Relaxed structures from a DFT study of Ni substituting for W at the Σ7 (321)[-111] symmetric tilt grain boundary in bcc W; one Ni atom per 0.38 nm² of boundary, pulled along its normal at 0 K with the lateral lattice held, 60-site bicrystal 5.5 Å across at its narrowest with boundaries 13 Å apart

They can include metastable forms, forms that only their symmetry keeps from distorting, and reference structures, such as a clean host or a free molecule. Many lattices were held, and may come from another functional. Learned potentials proposed many of the starting structures, and made any amorphous part.

A periodic cell (2 Ni and 58 W atoms), relaxed in r2SCAN with the lattice held, which leaves a tensile stress of 7.1 GPa along z:
60
Lattice="5.496 0 0 1.832 6.8547 0 0 0 26.0261" pbc="T T T"
W 3.167 1.157 0.635
Ni 0.428 1.064 0.671
W 4.867 3.532 0.908
W 2.076 3.585 1.04
W 3.89 5.99 2.114
W 6.627 5.96 2.077
W 1.24 1.631 2.955
W 4.021 1.615 2.998
W 3.04 4.043 3.745
W 5.782 4.036 3.756
W 2.117 6.492 4.663
W 4.86 6.487 4.656
W 2.134 2.096 5.528
W 4.879 2.095 5.516
W 1.214 4.537 6.346
W 3.96 4.533 6.364
W 1.213 0.137 7.222
W 3.964 0.135 7.233
W 3.049 2.587 8.103
W 5.794 2.583 8.115
W 2.121 5.014 8.926
W 4.87 5.017 8.921
W 2.148 0.631 9.789
W 4.886 0.634 9.786
W 1.236 3.064 10.732
W 3.99 3.059 10.761
W 2.971 5.485 11.389
W 5.764 5.486 11.448
W 0.371 1.061 12.384
W 3.119 1.103 12.393
W 4.155 5.701 13.648
Ni 6.893 5.794 13.685
W 2.455 3.326 13.92
W 5.246 3.273 14.053
W 0.695 0.898 15.089
W 3.431 0.868 15.127
W 3.3 5.243 16.011
W 6.081 5.227 15.968
W 1.539 2.821 16.769
W 4.281 2.815 16.758
W 2.461 0.371 17.669
W 5.204 0.366 17.676
W 2.442 4.763 18.529
W 5.187 4.761 18.541
W 3.361 2.324 19.377
W 6.107 2.321 19.359
W 3.357 6.723 20.246
W 6.108 6.72 20.235
W 1.527 4.275 21.128
W 4.272 4.27 21.116
W 2.451 1.84 21.934
W 5.2 1.844 21.94
W 2.435 6.224 22.799
W 5.174 6.227 22.802
W 6.085 3.794 23.745
W 3.332 3.798 23.775
W 4.35 1.373 24.402
W 1.557 1.371 24.461
W 4.203 5.754 25.407
W 6.95 5.797 25.397

A periodic cell (2 Ni and 58 W atoms), relaxed in r2SCAN with the lattice held, which leaves a tensile stress of 17.4 GPa along z:
60
Lattice="5.496 0 0 1.832 6.8547 0 0 0 26.8069" pbc="T T T"
Ni 0.451 1.084 0.683
W 3.183 1.107 0.653
W 4.89 3.574 1.042
W 2.156 3.6 1.153
W 4.036 5.991 2.202
W 6.787 5.979 2.175
W 1.329 1.626 3.055
W 4.108 1.62 3.074
W 3.158 4.048 3.885
W 5.904 4.045 3.893
W 2.236 6.504 4.813
W 4.98 6.502 4.804
W 2.249 2.105 5.693
W 4.992 2.101 5.676
W 1.332 4.548 6.538
W 4.081 4.545 6.554
W 1.335 0.148 7.428
W 4.085 0.147 7.441
W 3.172 2.6 8.322
W 5.917 2.595 8.336
W 2.254 5.032 9.179
W 5 5.035 9.17
W 2.271 0.649 10.066
W 5.01 0.65 10.062
W 1.381 3.078 11
W 4.133 3.066 11.034
W 3.1 5.511 11.701
W 5.873 5.526 11.749
W 0.534 1.112 12.766
W 3.28 1.137 12.766
W 4.138 5.747 14.057
Ni 6.87 5.768 14.087
W 2.431 3.28 14.446
W 5.165 3.254 14.557
W 0.535 0.874 15.579
W 3.285 0.863 15.606
W 3.213 5.233 16.478
W 5.992 5.228 16.459
W 1.418 2.809 17.297
W 4.164 2.806 17.289
W 5.085 0.349 18.217
W 2.342 0.352 18.208
W 5.072 4.749 19.096
W 2.329 4.752 19.08
W 5.99 2.306 19.941
W 3.24 2.308 19.958
W 3.236 6.706 20.844
W 5.987 6.705 20.831
W 1.405 4.259 21.739
W 4.15 4.253 21.726
W 2.322 1.819 22.573
W 5.067 1.821 22.582
W 2.312 6.204 23.465
W 5.051 6.204 23.469
W 3.189 3.787 24.437
W 5.941 3.775 24.404
W 4.223 1.343 25.105
W 1.449 1.327 25.152
W 4.042 5.717 26.169
W 6.788 5.742 26.169

A periodic cell (2 Ni and 58 W atoms), relaxed in r2SCAN with the lattice held, which leaves a tensile stress of 25.6 GPa along z:
60
Lattice="5.496 0 0 1.832 6.8547 0 0 0 27.5877" pbc="T T T"
W 3.331 0.947 0.663
Ni 0.619 1.065 0.807
W 5.175 3.509 1.184
W 2.456 3.494 1.265
W 1.599 5.896 2.244
W 4.336 5.896 2.264
W 1.611 1.535 3.18
W 4.377 1.534 3.153
W 3.446 3.966 4.012
W 6.192 3.967 4.018
W 2.54 6.424 4.946
W 5.287 6.426 4.94
W 2.55 2.024 5.848
W 5.29 2.02 5.84
W 1.635 4.471 6.719
W 4.386 4.471 6.734
W 1.641 0.076 7.63
W 4.391 0.072 7.639
W 0.734 2.526 8.543
W 3.485 2.528 8.535
W 2.574 4.97 9.415
W 5.324 4.972 9.41
W 2.574 0.588 10.337
W 5.314 0.576 10.349
W 1.709 3.025 11.256
W 4.462 2.995 11.267
W 3.431 5.459 11.967
W 6.174 5.479 12.09
W 3.563 1.155 13.13
W 0.837 1.223 13.214
W 3.997 5.917 14.456
Ni 6.709 5.798 14.601
W 2.154 3.356 14.978
W 4.873 3.371 15.059
W 5.729 0.969 16.038
W 2.992 0.969 16.058
W 2.951 5.331 16.947
W 5.716 5.33 16.974
W 1.136 2.898 17.812
W 3.882 2.898 17.806
W 2.04 0.438 18.734
W 4.787 0.441 18.74
W 2.037 4.844 19.634
W 4.778 4.84 19.641
W 2.941 2.393 20.528
W 5.692 2.394 20.513
W 2.936 6.792 21.433
W 5.686 6.789 21.424
W 3.842 4.336 22.329
W 6.593 4.339 22.337
W 2.003 1.893 23.204
W 4.753 1.895 23.209
W 2.013 6.289 24.143
W 4.753 6.277 24.131
W 5.618 3.84 25.05
W 2.865 3.87 25.061
W 3.896 1.407 25.76
W 1.154 1.386 25.884
W 3.764 5.709 26.924
W 6.49 5.641 27.008

A periodic cell (2 Ni and 58 W atoms), relaxed in r2SCAN with the lattice held, which leaves a tensile stress of 31.6 GPa along z:
60
Lattice="5.496 0 0 1.832 6.8547 0 0 0 28.3684" pbc="T T T"
W 3.324 0.908 0.652
Ni 0.641 1.054 0.882
W 5.152 3.492 1.317
W 2.442 3.48 1.368
W 1.58 5.891 2.339
W 4.323 5.901 2.347
W 4.365 1.534 3.25
W 1.604 1.533 3.285
W 3.44 3.971 4.15
W 6.186 3.974 4.152
W 2.539 6.432 5.093
W 5.285 6.436 5.087
W 2.553 2.035 6.013
W 5.294 2.029 6.005
W 1.643 4.486 6.91
W 4.395 4.487 6.922
W 1.653 0.093 7.837
W 4.402 0.091 7.845
W 0.751 2.549 8.766
W 3.502 2.55 8.759
W 2.597 4.994 9.661
W 5.347 4.995 9.654
W 2.593 0.613 10.598
W 5.333 0.602 10.613
W 1.736 3.049 11.532
W 4.487 3.022 11.539
W 3.472 5.508 12.272
W 6.208 5.538 12.391
W 3.564 1.189 13.482
W 0.842 1.255 13.584
W 4.008 5.957 14.837
Ni 6.691 5.811 15.066
W 2.18 3.373 15.5
W 4.889 3.385 15.552
W 3.009 0.964 16.531
W 5.752 0.974 16.523
W 2.966 5.332 17.433
W 5.727 5.333 17.469
W 1.145 2.891 18.336
W 3.891 2.895 18.334
W 2.046 0.43 19.271
W 4.792 0.433 19.277
W 2.037 4.836 20.19
W 4.778 4.831 20.197
W 2.936 2.378 21.106
W 5.687 2.38 21.094
W 2.928 6.775 22.029
W 5.678 6.772 22.021
W 3.829 4.316 22.943
W 6.58 4.317 22.95
W 1.983 1.87 23.838
W 4.734 1.871 23.845
W 1.997 6.264 24.797
W 4.737 6.253 24.782
W 2.843 3.844 25.723
W 5.594 3.817 25.716
W 3.858 1.358 26.456
W 1.123 1.328 26.575
W 3.768 5.677 27.666
W 6.489 5.61 27.768

A periodic cell (2 Ni and 58 W atoms), relaxed in r2SCAN with the lattice held, which leaves a tensile stress of 32.6 GPa along z:
60
Lattice="5.496 0 0 1.832 6.8547 0 0 0 28.5636" pbc="T T T"
W 3.324 0.896 0.639
Ni 0.65 1.046 0.903
W 2.438 3.473 1.394
W 5.145 3.483 1.352
W 1.573 5.888 2.357
W 4.319 5.901 2.361
W 1.603 1.53 3.307
W 4.361 1.532 3.269
W 3.437 3.97 4.179
W 6.183 3.973 4.18
W 2.537 6.431 5.123
W 5.283 6.435 5.118
W 2.553 2.035 6.047
W 5.294 2.03 6.041
W 1.644 4.487 6.95
W 4.395 4.489 6.961
W 1.654 0.095 7.881
W 4.404 0.093 7.888
W 0.753 2.552 8.813
W 3.504 2.553 8.807
W 2.6 4.998 9.713
W 5.351 4.999 9.706
W 2.595 0.618 10.654
W 5.335 0.606 10.669
W 4.49 3.027 11.596
W 1.74 3.054 11.589
W 3.48 5.519 12.338
W 6.214 5.552 12.454
W 3.558 1.192 13.554
W 0.839 1.258 13.663
W 4.008 5.973 14.922
Ni 6.682 5.825 15.183
W 2.186 3.386 15.633
W 4.893 3.396 15.675
W 0.263 0.981 16.639
W 3.013 0.968 16.642
W 2.97 5.337 17.55
W 5.73 5.339 17.587
W 1.149 2.896 18.461
W 3.895 2.9 18.461
W 2.049 0.434 19.399
W 4.795 0.437 19.404
W 2.038 4.839 20.322
W 4.779 4.834 20.328
W 2.937 2.379 21.242
W 5.688 2.382 21.231
W 2.928 6.775 22.169
W 5.678 6.773 22.162
W 3.827 4.316 23.088
W 6.579 4.317 23.094
W 1.981 1.869 23.987
W 4.732 1.871 23.994
W 1.996 6.263 24.95
W 4.737 6.251 24.935
W 2.841 3.842 25.877
W 5.592 3.815 25.87
W 3.851 1.349 26.62
W 1.118 1.316 26.735
W 3.773 5.678 27.836
W 6.492 5.612 27.945

A periodic cell (2 Ni and 58 W atoms), relaxed in PBEsol with the lattice held, which leaves a tensile stress of 7.1 GPa along z:
60
Lattice="5.4669 0 0 1.8223 6.8184 0 0 0 25.8883" pbc="T T T"
W 3.16 1.135 0.636
Ni 0.428 1.055 0.667
W 4.838 3.509 0.88
W 2.065 3.563 1.018
W 3.864 5.948 2.095
W 6.587 5.921 2.061
W 1.244 1.617 2.937
W 4.007 1.603 2.983
W 3.022 4.012 3.72
W 5.75 4.006 3.73
W 2.107 6.448 4.631
W 4.835 6.443 4.627
W 2.127 2.077 5.496
W 4.858 2.076 5.483
W 1.209 4.503 6.309
W 3.94 4.5 6.326
W 1.208 0.127 7.181
W 3.945 0.126 7.191
W 3.038 2.565 8.058
W 5.768 2.561 8.068
W 2.11 4.979 8.877
W 4.844 4.982 8.87
W 2.138 0.619 9.735
W 4.862 0.621 9.733
W 1.234 3.042 10.671
W 3.973 3.036 10.701
W 2.952 5.447 11.328
W 5.727 5.445 11.388
W 0.373 1.055 12.311
W 3.103 1.094 12.318
W 4.125 5.685 13.58
Ni 6.856 5.765 13.611
W 2.446 3.311 13.826
W 5.219 3.257 13.963
W 0.696 0.899 15.006
W 3.42 0.871 15.039
W 3.276 5.217 15.927
W 6.04 5.203 15.881
W 1.533 2.814 16.674
W 4.262 2.808 16.664
W 2.449 0.377 17.571
W 5.177 0.372 17.575
W 2.426 4.744 18.428
W 5.157 4.743 18.44
W 3.344 2.32 19.27
W 6.075 2.317 19.253
W 3.339 6.694 20.135
W 6.076 6.693 20.125
W 1.516 4.26 21.012
W 4.246 4.255 21.002
W 2.44 1.838 21.815
W 5.174 1.841 21.821
W 2.422 6.199 22.677
W 5.145 6.201 22.679
W 3.311 3.784 23.645
W 6.05 3.778 23.615
W 1.557 1.376 24.333
W 4.332 1.374 24.273
W 4.181 5.726 25.262
W 6.911 5.765 25.255

A periodic cell (2 Ni and 58 W atoms), relaxed in PBEsol with the lattice held, which leaves a tensile stress of 17.6 GPa along z:
60
Lattice="5.4669 0 0 1.8223 6.8184 0 0 0 26.665" pbc="T T T"
Ni 0.448 1.077 0.68
W 3.171 1.099 0.651
W 4.853 3.556 1.014
W 2.128 3.586 1.137
W 6.716 5.944 2.158
W 3.983 5.959 2.186
W 1.31 1.617 3.036
W 4.07 1.613 3.059
W 3.114 4.026 3.858
W 5.846 4.022 3.868
W 2.2 6.468 4.783
W 4.929 6.465 4.775
W 4.943 2.09 5.643
W 2.215 2.093 5.66
W 1.301 4.522 6.502
W 4.035 4.52 6.518
W 1.303 0.147 7.388
W 4.039 0.146 7.4
W 3.132 2.585 8.279
W 5.863 2.58 8.291
W 2.215 5.005 9.131
W 4.946 5.006 9.12
W 2.234 0.644 10.013
W 4.958 0.644 10.01
W 1.348 3.063 10.939
W 4.086 3.05 10.974
W 3.051 5.477 11.642
W 5.81 5.489 11.692
W 0.503 1.106 12.689
W 3.232 1.133 12.691
W 4.101 5.73 13.984
Ni 6.824 5.751 14.013
W 2.419 3.272 14.346
W 5.144 3.243 14.469
W 0.556 0.884 15.49
W 3.289 0.87 15.518
W 3.202 5.216 16.391
W 5.962 5.212 16.369
W 1.426 2.807 17.2
W 4.158 2.803 17.191
W 2.343 0.365 18.108
W 5.072 0.362 18.116
W 2.328 4.74 18.975
W 5.057 4.737 18.993
W 5.97 2.307 19.834
W 3.236 2.309 19.85
W 3.232 6.683 20.732
W 5.968 6.682 20.721
W 1.408 4.25 21.623
W 4.139 4.244 21.611
W 2.326 1.823 22.452
W 5.056 1.824 22.464
W 2.314 6.186 23.343
W 5.037 6.186 23.346
W 3.186 3.78 24.306
W 5.923 3.767 24.271
W 1.462 1.34 25.025
W 4.22 1.352 24.974
W 4.04 5.697 26.024
W 6.769 5.722 26.021

A periodic cell (2 Ni and 58 W atoms), relaxed in PBEsol with the lattice held, which leaves a tensile stress of 25.9 GPa along z:
60
Lattice="5.4669 0 0 1.8223 6.8184 0 0 0 27.4416" pbc="T T T"
W 3.209 1.021 0.663
Ni 0.484 1.102 0.727
W 2.227 3.565 1.243
W 4.929 3.56 1.151
W 6.837 5.931 2.237
W 4.098 5.939 2.266
W 1.403 1.591 3.143
W 4.157 1.595 3.143
W 3.22 4.013 3.991
W 5.955 4.011 4
W 2.315 6.458 4.929
W 5.046 6.457 4.918
W 2.327 2.081 5.822
W 5.054 2.077 5.805
W 1.416 4.514 6.689
W 4.152 4.513 6.703
W 1.422 0.141 7.592
W 4.157 0.141 7.603
W 3.253 2.581 8.496
W 5.986 2.576 8.507
W 2.345 5.008 9.376
W 5.075 5.007 9.365
W 2.351 0.645 10.285
W 5.076 0.642 10.284
W 4.221 3.045 11.225
W 1.483 3.064 11.202
W 3.188 5.492 11.945
W 5.928 5.514 11.999
W 0.625 1.162 13.077
W 3.356 1.163 13.061
Ni 6.788 5.723 14.448
W 4.063 5.804 14.384
W 2.345 3.265 14.871
W 5.046 3.26 14.964
W 0.436 0.894 15.958
W 3.175 0.886 15.987
W 3.116 5.23 16.864
W 5.869 5.234 16.864
W 1.317 2.815 17.721
W 4.052 2.812 17.712
W 2.227 0.368 18.639
W 4.957 0.367 18.65
W 2.218 4.748 19.526
W 4.946 4.744 19.543
W 3.12 2.312 20.424
W 5.856 2.311 20.41
W 3.115 6.684 21.324
W 5.851 6.684 21.313
W 1.286 4.249 22.228
W 4.019 4.243 22.217
W 2.197 1.818 23.086
W 4.927 1.817 23.097
W 2.196 6.183 24.004
W 4.921 6.18 24.006
W 3.05 3.78 24.946
W 5.789 3.761 24.923
W 1.343 1.311 25.72
W 4.084 1.333 25.666
W 3.916 5.662 26.781
W 6.648 5.664 26.798

A periodic cell (2 Ni and 58 W atoms), relaxed in PBEsol with the lattice held, which leaves a tensile stress of 32.0 GPa along z:
60
Lattice="5.4669 0 0 1.8223 6.8184 0 0 0 28.2183" pbc="T T T"
W 3.297 0.915 0.65
Ni 0.613 1.05 0.86
W 5.093 3.486 1.294
W 2.395 3.475 1.353
W 4.256 5.877 2.332
W 6.993 5.863 2.318
W 4.306 1.529 3.229
W 1.561 1.523 3.262
W 3.378 3.952 4.12
W 6.111 3.953 4.127
W 2.483 6.399 5.064
W 5.214 6.401 5.055
W 2.496 2.025 5.979
W 5.222 2.02 5.968
W 1.589 4.462 6.87
W 4.325 4.463 6.883
W 1.597 0.093 7.792
W 4.332 0.092 7.801
W 0.699 2.533 8.719
W 3.435 2.535 8.712
W 2.53 4.967 9.61
W 5.265 4.968 9.601
W 2.526 0.607 10.542
W 5.252 0.597 10.554
W 1.67 3.031 11.466
W 4.407 3.002 11.473
W 3.392 5.474 12.211
W 6.114 5.501 12.322
W 3.491 1.172 13.399
W 0.773 1.221 13.492
W 3.976 5.901 14.759
Ni 6.659 5.765 14.97
W 2.179 3.33 15.405
W 4.877 3.341 15.463
W 3.016 0.938 16.441
W 0.28 0.953 16.427
W 2.966 5.287 17.338
W 5.711 5.292 17.371
W 1.162 2.863 18.236
W 3.895 2.864 18.229
W 2.058 0.415 19.164
W 4.789 0.417 19.173
W 2.051 4.796 20.077
W 4.776 4.791 20.088
W 2.948 2.352 20.992
W 5.684 2.353 20.98
W 2.941 6.724 21.91
W 5.676 6.722 21.901
W 3.837 4.28 22.821
W 6.573 4.282 22.828
W 2.008 1.847 23.71
W 4.743 1.848 23.719
W 2.021 6.217 24.663
W 4.746 6.207 24.651
W 2.866 3.813 25.582
W 5.603 3.784 25.575
W 3.881 1.341 26.32
W 1.159 1.314 26.431
W 3.782 5.643 27.51
W 6.5 5.594 27.602

A periodic cell (2 Ni and 58 W atoms), relaxed in PBEsol with the lattice held, which leaves a tensile stress of 33.1 GPa along z:
60
Lattice="5.4669 0 0 1.8223 6.8184 0 0 0 28.4125" pbc="T T T"
W 3.299 0.894 0.652
Ni 0.624 1.034 0.897
W 5.091 3.47 1.346
W 2.395 3.46 1.394
W 6.989 5.852 2.349
W 4.254 5.87 2.36
W 1.561 1.512 3.298
W 4.305 1.518 3.262
W 3.376 3.943 4.162
W 6.109 3.944 4.168
W 2.482 6.39 5.108
W 5.214 6.392 5.099
W 2.497 2.017 6.027
W 5.223 2.012 6.016
W 1.59 4.455 6.924
W 4.327 4.457 6.935
W 1.599 0.087 7.848
W 4.334 0.086 7.857
W 0.703 2.528 8.779
W 3.439 2.53 8.773
W 2.533 4.962 9.674
W 5.268 4.963 9.666
W 2.529 0.603 10.61
W 5.255 0.593 10.622
W 1.673 3.028 11.535
W 4.41 2.998 11.541
W 3.401 5.476 12.289
W 6.121 5.506 12.399
W 3.485 1.166 13.485
W 0.769 1.216 13.585
W 3.972 5.909 14.857
Ni 6.646 5.77 15.104
W 2.181 3.333 15.553
W 4.877 3.343 15.601
W 3.018 0.933 16.567
W 0.283 0.951 16.556
W 2.967 5.284 17.469
W 5.711 5.29 17.505
W 1.163 2.858 18.375
W 3.895 2.86 18.369
W 2.058 0.411 19.306
W 4.789 0.413 19.315
W 2.049 4.791 20.224
W 4.774 4.786 20.234
W 2.945 2.346 21.143
W 5.681 2.347 21.131
W 2.937 6.717 22.065
W 5.672 6.716 22.056
W 3.832 4.272 22.98
W 6.568 4.274 22.987
W 2.002 1.839 23.873
W 4.737 1.84 23.882
W 2.016 6.209 24.829
W 4.742 6.199 24.818
W 2.861 3.804 25.749
W 5.597 3.775 25.742
W 3.87 1.326 26.496
W 1.15 1.296 26.606
W 3.784 5.636 27.693
W 6.501 5.586 27.792

A periodic cell (2 Ni and 58 W atoms), relaxed in RPBE with the lattice held, which leaves a tensile stress of 5.9 GPa along z:
60
Lattice="5.5404 0 0 1.8468 6.9101 0 0 0 26.2366" pbc="T T T"
W 3.194 1.157 0.637
Ni 0.43 1.08 0.671
W 4.9 3.569 0.924
W 2.097 3.618 1.057
W 3.928 6.039 2.131
W 6.686 6.007 2.096
W 1.26 1.643 2.983
W 4.061 1.629 3.023
W 3.068 4.074 3.775
W 5.832 4.068 3.785
W 2.139 6.544 4.697
W 4.903 6.539 4.692
W 2.157 2.113 5.572
W 4.924 2.111 5.56
W 1.227 4.572 6.393
W 3.996 4.569 6.411
W 1.227 0.137 7.277
W 4.001 0.136 7.287
W 3.081 2.608 8.165
W 5.847 2.603 8.177
W 2.142 5.053 8.991
W 4.912 5.057 8.985
W 2.168 0.635 9.862
W 4.928 0.638 9.86
W 1.254 3.088 10.81
W 4.029 3.083 10.843
W 2.995 5.528 11.471
W 5.806 5.53 11.527
W 0.382 1.073 12.478
W 3.147 1.111 12.486
W 4.187 5.746 13.755
Ni 6.952 5.823 13.79
W 2.481 3.333 14.043
W 5.283 3.284 14.176
W 0.694 0.895 15.214
W 3.452 0.864 15.249
W 3.32 5.273 16.141
W 6.12 5.259 16.102
W 1.548 2.834 16.904
W 4.312 2.828 16.894
W 2.477 0.364 17.811
W 5.242 0.358 17.816
W 2.456 4.791 18.679
W 5.223 4.79 18.69
W 3.385 2.333 19.53
W 6.153 2.33 19.511
W 3.38 6.767 20.406
W 6.153 6.765 20.395
W 1.533 4.3 21.295
W 4.3 4.295 21.284
W 2.468 1.846 22.104
W 5.239 1.849 22.109
W 2.452 6.265 22.978
W 5.213 6.268 22.98
W 6.127 3.815 23.928
W 3.352 3.82 23.962
W 1.575 1.373 24.645
W 4.385 1.375 24.589
W 4.234 5.791 25.604
W 6.999 5.829 25.596

A periodic cell (2 Ni and 58 W atoms), relaxed in RPBE with the lattice held, which leaves a tensile stress of 15.5 GPa along z:
60
Lattice="5.5404 0 0 1.8468 6.9101 0 0 0 27.0237" pbc="T T T"
Ni 0.451 1.108 0.682
W 3.209 1.117 0.655
W 4.924 3.621 1.059
W 2.172 3.645 1.171
W 4.054 6.049 2.221
W 6.824 6.034 2.195
W 1.334 1.647 3.085
W 4.131 1.642 3.102
W 3.168 4.089 3.918
W 5.936 4.085 3.925
W 5.006 6.561 4.844
W 2.24 6.564 4.852
W 2.253 2.129 5.739
W 5.019 2.126 5.723
W 1.327 4.591 6.589
W 4.098 4.588 6.605
W 1.329 0.156 7.487
W 4.102 0.156 7.498
W 3.182 2.627 8.388
W 5.95 2.621 8.401
W 2.253 5.079 9.246
W 5.021 5.08 9.237
W 2.269 0.659 10.142
W 5.029 0.659 10.14
W 1.375 3.107 11.081
W 4.148 3.095 11.118
W 3.103 5.56 11.787
W 5.895 5.574 11.83
W 0.517 1.125 12.861
W 3.28 1.148 12.864
W 4.167 5.786 14.167
Ni 6.925 5.798 14.194
W 2.453 3.283 14.57
W 5.205 3.26 14.682
W 0.553 0.87 15.707
W 3.323 0.855 15.733
W 3.245 5.262 16.614
W 6.043 5.258 16.596
W 1.44 2.819 17.437
W 4.208 2.815 17.429
W 2.371 0.343 18.355
W 5.136 0.34 18.363
W 2.358 4.779 19.235
W 5.124 4.775 19.25
W 3.278 2.316 20.117
W 6.05 2.313 20.1
W 3.275 6.748 21.01
W 6.048 6.748 20.998
W 1.427 4.283 21.913
W 4.194 4.277 21.9
W 2.356 1.824 22.749
W 5.123 1.825 22.758
W 2.347 6.245 23.652
W 5.107 6.245 23.654
W 3.229 3.809 24.63
W 6.002 3.797 24.593
W 1.481 1.33 25.342
W 4.273 1.344 25.299
W 4.096 5.756 26.376
W 6.86 5.779 26.373

A periodic cell (2 Ni and 58 W atoms), relaxed in RPBE with the lattice held, which leaves a tensile stress of 23.1 GPa along z:
60
Lattice="5.5404 0 0 1.8468 6.9101 0 0 0 27.8108" pbc="T T T"
W 3.243 1.043 0.67
Ni 0.484 1.125 0.718
W 4.976 3.631 1.186
W 2.246 3.633 1.271
W 4.138 6.036 2.303
W 6.913 6.026 2.278
W 1.401 1.629 3.192
W 4.192 1.631 3.191
W 3.247 4.081 4.054
W 6.018 4.08 4.06
W 2.327 6.561 5
W 5.094 6.56 4.988
W 2.338 2.124 5.904
W 5.102 2.12 5.886
W 1.414 4.59 6.779
W 4.188 4.588 6.793
W 1.42 0.157 7.693
W 4.192 0.157 7.705
W 3.276 2.631 8.608
W 6.045 2.625 8.62
W 2.355 5.088 9.494
W 5.122 5.088 9.484
W 2.359 0.667 10.416
W 5.121 0.665 10.415
W 1.482 3.116 11.35
W 4.255 3.1 11.376
W 3.214 5.585 12.1
W 5.988 5.606 12.137
W 0.611 1.181 13.246
W 3.375 1.184 13.238
Ni 6.9 5.779 14.623
W 4.14 5.859 14.575
W 2.406 3.272 15.092
W 5.137 3.27 15.177
W 0.47 0.877 16.184
W 3.245 0.867 16.209
W 3.19 5.272 17.097
W 5.982 5.273 17.097
W 1.365 2.823 17.966
W 4.136 2.822 17.959
W 2.289 0.343 18.894
W 5.055 0.342 18.905
W 2.28 4.783 19.792
W 5.045 4.779 19.809
W 3.195 2.315 20.698
W 5.968 2.313 20.684
W 3.19 6.746 21.61
W 5.963 6.746 21.599
W 1.338 4.278 22.525
W 4.107 4.272 22.513
W 2.26 1.815 23.39
W 5.027 1.815 23.399
W 2.262 6.238 24.32
W 5.024 6.236 24.321
W 3.127 3.804 25.281
W 5.9 3.787 25.255
W 1.395 1.297 26.042
W 4.169 1.319 26.005
W 4.007 5.72 27.143
W 6.771 5.723 27.15

A periodic cell (2 Ni and 58 W atoms), relaxed in RPBE with the lattice held, which leaves a tensile stress of 28.5 GPa along z:
60
Lattice="5.5404 0 0 1.8468 6.9101 0 0 0 28.5979" pbc="T T T"
W 3.328 0.919 0.66
Ni 0.607 1.076 0.86
W 5.141 3.546 1.345
W 2.417 3.535 1.392
W 4.301 5.966 2.378
W 7.074 5.952 2.368
W 1.564 1.555 3.315
W 4.346 1.56 3.282
W 3.407 4.014 4.189
W 6.176 4.016 4.192
W 2.498 6.495 5.14
W 5.266 6.497 5.132
W 2.511 2.06 6.065
W 5.274 2.055 6.054
W 1.591 4.531 6.967
W 4.365 4.532 6.977
W 1.599 0.102 7.898
W 4.37 0.101 7.908
W 0.688 2.575 8.835
W 3.461 2.577 8.827
W 2.544 5.04 9.732
W 5.314 5.041 9.725
W 2.536 0.621 10.679
W 5.3 0.612 10.688
W 4.446 3.048 11.621
W 1.673 3.074 11.612
W 3.417 5.557 12.376
W 6.172 5.586 12.458
W 3.52 1.189 13.575
W 0.778 1.239 13.669
W 4.049 5.989 14.959
Ni 6.77 5.831 15.16
W 2.236 3.361 15.644
W 4.96 3.373 15.691
W 3.077 0.942 16.677
W 0.304 0.956 16.667
W 3.032 5.348 17.582
W 5.814 5.353 17.615
W 1.202 2.892 18.492
W 3.971 2.894 18.489
W 2.112 0.41 19.432
W 4.88 0.413 19.44
W 4.868 4.847 20.364
W 2.105 4.852 20.354
W 3.014 2.376 21.277
W 5.788 2.377 21.266
W 3.008 6.807 22.207
W 5.78 6.806 22.197
W 3.917 4.33 23.127
W 6.69 4.333 23.134
W 2.064 1.866 24.024
W 4.835 1.867 24.031
W 2.079 6.295 24.988
W 4.843 6.287 24.978
W 5.706 3.833 25.912
W 2.933 3.859 25.92
W 3.962 1.351 26.675
W 1.207 1.321 26.757
W 3.859 5.719 27.874
W 6.601 5.668 27.968

A periodic cell (2 Ni and 58 W atoms), relaxed in RPBE with the lattice held, which leaves a tensile stress of 29.3 GPa along z:
60
Lattice="5.5404 0 0 1.8468 6.9101 0 0 0 28.7947" pbc="T T T"
W 3.338 0.897 0.655
Ni 0.627 1.052 0.9
W 2.42 3.51 1.441
W 5.142 3.52 1.41
W 7.071 5.936 2.396
W 4.3 5.955 2.401
W 4.346 1.544 3.315
W 1.567 1.539 3.351
W 3.405 4.001 4.231
W 6.173 4.004 4.232
W 2.498 6.48 5.181
W 5.266 6.482 5.174
W 2.512 2.048 6.11
W 5.275 2.043 6.1
W 1.594 4.52 7.017
W 4.367 4.521 7.027
W 1.602 0.091 7.95
W 4.373 0.09 7.96
W 0.692 2.565 8.89
W 3.465 2.566 8.883
W 2.547 5.03 9.791
W 5.318 5.032 9.784
W 2.538 0.611 10.742
W 5.303 0.602 10.75
W 4.449 3.038 11.681
W 1.676 3.067 11.674
W 3.426 5.553 12.447
W 6.181 5.586 12.53
W 3.511 1.171 13.641
W 0.771 1.223 13.748
W 4.038 6.005 15.052
Ni 6.748 5.851 15.296
W 2.233 3.382 15.805
W 4.955 3.391 15.837
W 3.075 0.947 16.798
W 0.304 0.965 16.793
W 3.029 5.358 17.712
W 5.808 5.363 17.748
W 1.202 2.898 18.629
W 3.97 2.901 18.628
W 2.109 0.42 19.571
W 4.878 0.422 19.578
W 2.1 4.859 20.497
W 4.863 4.854 20.507
W 3.009 2.381 21.424
W 5.782 2.383 21.414
W 5.774 6.812 22.347
W 3.003 6.813 22.357
W 3.911 4.336 23.28
W 6.684 4.338 23.287
W 2.058 1.871 24.181
W 4.829 1.873 24.188
W 2.073 6.301 25.146
W 4.838 6.292 25.14
W 5.7 3.836 26.07
W 2.927 3.864 26.078
W 3.951 1.349 26.845
W 1.196 1.316 26.927
W 3.865 5.732 28.038
W 6.606 5.681 28.145
